Relaxed surfaces of AuInZn2Te4 (I-42m)

Miller indices refer to the conventional cell with roughly a = 6.2 Å, c = 12.6 Å. A slab's termination, or an adsorbate's site, needn't be the most stable one. Unless it was free, the lattice is the bulk crystal's, which may come from another functional.

A (110) slab (3 Au, 3 In, 12 Te and 6 Zn atoms), relaxed in r2SCAN+rVV10 with the first 8 atoms held:
24
Lattice="7.6409 0 0 -2.5483 7.2035 0 0 0 25.4144" pbc="T T F"
Zn 3.82 0 11.628
Te 6.291 0.954 11.581
Zn -1.274 3.602 11.628
Te 1.197 4.556 11.675
In 0 0 13.833
Te 2.65 0.885 13.833
Au 2.546 3.602 13.833
Te 5.142 4.41 13.833
Te 6.268 0.97 6.623
Te 1.294 4.487 7.17
Zn -0.952 3.204 7.87
Zn 1.754 7.033 7.87
Au 7.024 0.436 9.085
In 2.628 3.544 9.438
Te 2.464 0.752 9.477
Te 5.205 4.63 9.477
Te 6.239 0.991 16.029
Te 1.13 4.603 15.951
Zn 3.751 0.044 16.099
Zn 6.303 3.653 16.099
In 2.915 3.341 17.583
Au -2.184 6.946 17.564
Te 2.69 0.744 18.383
Te 5.289 4.419 18.383

A (102) slab (5 Au, 5 In, 20 Te and 10 Zn atoms), relaxed in r2SCAN+rVV10:
40
Lattice="6.238 0 0 0 17.6454 0 0 0 23.3416" pbc="T T F"
Te 4.569 13.04 6.743
Te 4.653 4.116 6.966
Te 4.784 8.926 7.116
Te 4.787 17.568 7.339
Au 3.795 6.532 7.632
Zn 3.417 10.961 7.856
Zn 3.462 2.079 8.008
In 3.607 15.192 8.162
In 6.102 4.492 9.304
Te 1.551 6.719 9.252
Zn 6.194 8.837 9.289
Au 5.424 13.26 9.286
Te 1.298 11.148 9.375
Zn 0.007 17.576 9.547
Te 1.444 2.127 9.57
Te 1.356 15.298 9.744
Zn 2.936 6.633 11.459
Te 4.577 8.756 11.511
Au 3.241 2.207 11.671
Te 4.589 4.542 11.687
In 2.895 11.03 11.671
Te 4.589 17.518 11.655
Te 4.577 13.303 11.831
Zn 2.936 15.427 11.882
Te 1.356 6.761 13.598
Te 1.444 2.287 13.772
Zn 0.007 4.484 13.795
Te 1.298 10.911 13.967
In 6.102 17.567 14.038
Au 5.424 8.799 14.055
Zn 6.194 13.222 14.053
Te 1.551 15.341 14.09
In 3.607 6.868 15.18
Zn 3.462 2.335 15.334
Zn 3.417 11.098 15.486
Au 3.795 15.528 15.71
Te 4.787 4.491 16.003
Te 4.784 13.133 16.225
Te 4.653 0.298 16.375
Te 4.569 9.019 16.598

A (101) slab (6 Au, 6 In, 24 Te and 12 Zn atoms), relaxed in r2SCAN+rVV10:
48
Lattice="6.238 0 0 0 13.9508 0 0 0 31.0789" pbc="T T F"
Te 1.673 11.628 7.638
Te 4.576 5.023 7.66
Au 0.034 13.492 8.224
Zn 3.366 3.422 9.122
Te 1.767 7.711 9.11
Zn 0.43 9.91 9.174
Te 4.514 0.979 9.404
In 6.127 5.749 9.786
In 3.021 12.592 9.907
Te 1.342 3.445 10.669
Te 4.61 10.375 10.661
Zn 3.059 8.267 11.325
Zn 6.16 1.323 11.472
Te 4.696 6.378 12.128
Te 1.498 13.293 12.157
Au 3.121 4.231 12.522
Au 6.209 11.106 12.724
Te 4.58 2.076 13.436
Te 1.517 8.974 13.36
Zn 3.097 0.012 14.17
Zn 0.01 6.959 14.194
Te 1.639 4.966 14.796
Te 4.686 11.954 14.836
In 3.128 9.731 15.516
In 0.009 2.827 15.563
Te 1.567 0.604 16.243
Te 4.758 7.592 16.283
Zn 3.129 5.599 16.885
Zn 6.216 12.546 16.909
Te 1.461 10.482 17.643
Te 4.636 3.585 17.719
Au 3.09 1.452 18.355
Au 0.002 8.327 18.557
Te 4.617 13.216 18.921
Te 1.577 6.181 18.951
Zn 3.041 11.235 19.607
Zn 6.178 4.291 19.754
Te 1.491 2.183 20.418
Te 4.461 9.113 20.41
In 6.14 13.917 21.171
In 3.008 6.809 21.293
Te 1.395 11.579 21.675
Zn 3.549 2.648 21.905
Te 4.886 4.848 21.969
Zn 0.247 9.136 21.957
Au 3.153 13.017 22.855
Te 4.792 0.93 23.441
Te 1.457 7.536 23.419

A (001) slab (3 Au, 3 In, 12 Te and 6 Zn atoms), relaxed in r2SCAN+rVV10:
24
Lattice="6.238 0 0 0 6.238 0 0 0 33.0577" pbc="T T F"
Te 1.774 1.419 8.557
Zn 0 3.119 8.613
Te 4.464 4.819 8.557
Au 0 0 10.103
In 3.119 3.119 10.365
Te 4.762 1.497 11.935
Te 1.476 4.741 11.935
Zn 3.119 0 13.392
Zn 0 3.119 13.419
Te 1.602 1.593 14.875
Te 4.636 4.645 14.875
In 0 0 16.529
Au 3.119 3.119 16.529
Te 4.636 1.593 18.183
Te 1.602 4.645 18.183
Zn 0 3.119 19.638
Zn 3.119 0 19.666
Te 1.476 1.497 21.123
Te 4.762 4.741 21.123
In 3.119 3.119 22.693
Au 0 0 22.955
Zn 0 3.119 24.445
Te 4.464 1.419 24.501
Te 1.774 4.819 24.501
